Relaxed crystal structures

Mg2NiP2 (Cmmm), relaxed in r2SCAN+rVV10:
{"group": "Cmmm", "cell": {"a": 3.567, "b": 11.428, "c": 3.987}, "sites": [["Mg", "4i", 0, 0.3569, 0], ["Ni", "2c", 0.5, 0, 0.5], ["P", "4j", 0, 0.1193, 0.5]]}

Mg2NiP2 (C2/m), relaxed in r2SCAN+rVV10:
{"group": "C2/m", "cell": {"a": 9.414, "b": 3.784, "c": 10.137, "beta": 122.3}, "sites": [["Mg", "4i", 0.9856, 0, 0.3213], ["Mg", "4i", 0.173, 0, 0.1168], ["Ni", "4i", 0.2794, 0, 0.6307], ["P", "4i", 0.3615, 0, 0.445], ["P", "4i", 0.4611, 0, 0.1356]]}

Ca2NiP2 (C2/m), no spin, relaxed in r2SCAN+rVV10:
{"group": "C2/m", "cell": {"a": 10.597, "b": 3.948, "c": 10.504, "beta": 120.21}, "sites": [["Ca", "4i", 0.9929, 0, 0.3458], ["Ca", "4i", 0.1678, 0, 0.1038], ["Ni", "4i", 0.2969, 0, 0.6381], ["P", "4i", 0.3146, 0, 0.4248], ["P", "4i", 0.4764, 0, 0.1482]]}

Mg2NiP2 (P21/m), relaxed in r2SCAN+rVV10:
{"group": "P2_1/m", "cell": {"a": 7.331, "b": 3.858, "c": 6.078, "beta": 83.05}, "sites": [["Mg", "2e", 0.8069, 0.75, 0.0249], ["Mg", "2e", 0.5866, 0.25, 0.6688], ["Ni", "2e", 0.0786, 0.75, 0.6566], ["P", "2e", 0.0727, 0.75, 0.2897], ["P", "2e", 0.6311, 0.25, 0.2349]]}

Mg2NiP2 (Immm), relaxed in r2SCAN+rVV10:
{"group": "Immm", "cell": {"a": 3.506, "b": 11.494, "c": 4.081}, "sites": [["Ni", "2a", 0, 0, 0], ["P", "4h", 0, 0.38, 0.5], ["Mg", "4h", 0, 0.152, 0.5]]}

Mg2NiP2 (Cmcm), relaxed in r2SCAN+rVV10:
{"group": "Cmcm", "cell": {"a": 11.815, "b": 5.315, "c": 5.243}, "sites": [["Ni", "4a", 0, 0, 0], ["P", "8g", 0.1275, 0.2064, 0.25], ["Mg", "8g", 0.1522, 0.6953, 0.25]]}

Mg2NiP2 (Pnma), relaxed in r2SCAN+rVV10:
{"group": "Pnma", "cell": {"a": 9.494, "b": 3.527, "c": 9.238}, "sites": [["P", "4c", 0.009, 0.25, 0.3575], ["P", "4c", 0.2993, 0.25, 0.4929], ["Mg", "4c", 0.034, 0.25, 0.8562], ["Ni", "4c", 0.8553, 0.25, 0.564], ["Mg", "4c", 0.2394, 0.25, 0.2049]]}

Mg2NiP2 (I-4m2), relaxed in r2SCAN+rVV10:
{"group": "I-4m2", "cell": {"a": 3.71, "c": 13.818}, "sites": [["Ni", "2c", 0, 0.5, 0.25], ["P", "4e", 0, 0, 0.1597], ["Mg", "4e", 0, 0, 0.3759]]}

Mg2NiP2 (I4/mmm), relaxed in r2SCAN+rVV10:
{"group": "I4/mmm", "cell": {"a": 3.718, "c": 22.88}, "sites": [["Ni", "4d", 0, 0.5, 0.25], ["P", "4e", 0, 0, 0.0493], ["P", "4e", 0, 0, 0.3096], ["Mg", "4e", 0, 0, 0.1647], ["Mg", "4e", 0, 0, 0.4251]]}

Mg2NiP2 (I-42d), relaxed in r2SCAN+rVV10:
{"group": "I-42d", "cell": {"a": 7.745, "c": 5.229}, "sites": [["Ni", "4a", 0, 0, 0], ["P", "8d", 0.1202, 0.25, 0.125], ["Mg", "8d", 0.4653, 0.25, 0.125]]}

Mg2NiP2 (Pmc21), relaxed in r2SCAN+rVV10:
{"group": "Pmc2_1", "cell": {"a": 3.824, "b": 6.71, "c": 6.188}, "sites": [["Ni", "2a", 0, 0.8157, 0.135], ["P", "2a", 0, 0.1427, 0.2706], ["P", "2b", 0.5, 0.3417, 0.7034], ["Mg", "2a", 0, 0.4469, -0.0096], ["Mg", "2b", 0.5, 0.0497, 0.9838]]}

Mg2NiP2 (P63/mmc), relaxed in r2SCAN+rVV10:
{"group": "P6_3/mmc", "cell": {"a": 3.918, "c": 11.588}, "sites": [["P", "2a", 0, 0, 0], ["Mg", "4f", "1/3", "2/3", 0.1059], ["P", "2d", "1/3", "2/3", 0.75], ["Ni", "2b", 0, 0, 0.25]]}

Mg2NiP2 (P-3m1), relaxed in r2SCAN+rVV10:
{"group": "P-3m1", "cell": {"a": 3.92, "c": 12.573}, "sites": [["P", "2d", "1/3", "2/3", 0.8552], ["Mg", "2d", "1/3", "2/3", 0.0742], ["Mg", "2c", 0, 0, 0.2701], ["P", "2d", "1/3", "2/3", 0.3994], ["Ni", "2d", "1/3", "2/3", 0.5729]]}

Mg2NiP2 (P3), relaxed in r2SCAN+rVV10:
{"group": "P3", "cell": {"a": 7.175, "c": 29.433}, "sites": [["P", "1a", 0, 0, 0], ["P", "3d", 0.4954, -0.0095, 0.0017], ["P", "1b", "1/3", "2/3", 0.0945], ["P", "3d", 0.8444, 0.6687, 0.1039], ["P", "1c", "2/3", "1/3", 0.9025], ["P", "3d", 0.159, 0.3349, 0.8974], ["Ni", "1a", 0, 0, 0.0789], ["Ni", "3d", 0.4988, 0.0115, 0.077], ["Ni", "1a", 0, 0, 0.9214], ["Ni", "3d", 0.5035, -0.0059, 0.9249], ["Ni", "3d", 0.8379, 0.6718, 0.0273], ["Ni", "1c", "2/3", "1/3", 0.9773], ["Ni", "3d", 0.1621, 0.328, 0.9738], ["Mg", "1a", 0, 0, 0.1676], ["Mg", "1b", "1/3", "2/3", 0.1776], ["Mg", "1c", "2/3", "1/3", 0.1597], ["Mg", "1a", 0, 0, 0.8335], ["Mg", "1b", "1/3", "2/3", 0.8415], ["Mg", "1c", "2/3", "1/3", 0.8197], ["P", "3d", 0.3299, -0.0052, 0.2195], ["P", "3d", 0.3326, -0.0014, 0.4413], ["P", "3d", 0.331, -0.0045, 0.6627], ["P", "3d", 0.6686, 0.0039, 0.3373], ["P", "3d", 0.6674, 0.0015, 0.5587], ["P", "3d", 0.6706, 0.0059, 0.7804], ["Mg", "3d", 0.3306, -0.0055, 0.3105], ["Mg", "3d", 0.3325, -0.0017, 0.532], ["Mg", "3d", 0.3287, -0.0092, 0.7532], ["Mg", "3d", 0.6701, 0.0076, 0.2467], ["Mg", "3d", 0.6675, 0.0017, 0.4679], ["Mg", "3d", 0.6696, 0.0063, 0.6893], ["Mg", "1a", 0, 0, 0.3892], ["Mg", "1b", "1/3", "2/3", 0.3899], ["Mg", "1c", "2/3", "1/3", 0.3884], ["Mg", "1a", 0, 0, 0.6106], ["Mg", "1b", "1/3", "2/3", 0.6114], ["Mg", "1c", "2/3", "1/3", 0.6097]]}

Mg2NiP2 (Immm), relaxed in r2SCAN+rVV10:
{"group": "Immm", "cell": {"a": 3.64, "b": 10.671, "c": 4.788}, "sites": [["Ni", "2a", 0, 0, 0], ["P", "4h", 0, 0.3765, 0.5], ["Mg", "4g", 0, 0.297, 0]]}

Mg2NiP2 (C2/m), relaxed in r2SCAN+rVV10:
{"group": "C2/m", "cell": {"a": 16.735, "b": 3.844, "c": 16.271, "beta": 109.76}, "sites": [["Mg", "4i", 0.0463, 0, 0.3851], ["Mg", "4i", 0.0922, 0, 0.8196], ["Mg", "4i", 0.1958, 0, 0.5396], ["Mg", "4i", 0.238, 0, 0.0899], ["Mg", "4i", 0.3387, 0, 0.3095], ["Mg", "4i", 0.3539, 0, 0.7229], ["Ni", "4i", 0.0719, 0, 0.9823], ["Ni", "4i", 0.3692, 0, 0.8956], ["Ni", "4i", 0.4962, 0, 0.1381], ["P", "4i", 0.059, 0, 0.113], ["P", "4i", 0.2065, 0, 0.3835], ["P", "4i", 0.2341, 0, 0.7985], ["P", "4i", 0.3672, 0, 0.0335], ["P", "4i", 0.4299, 0, 0.4817], ["P", "4i", 0.4865, 0, 0.2756]]}
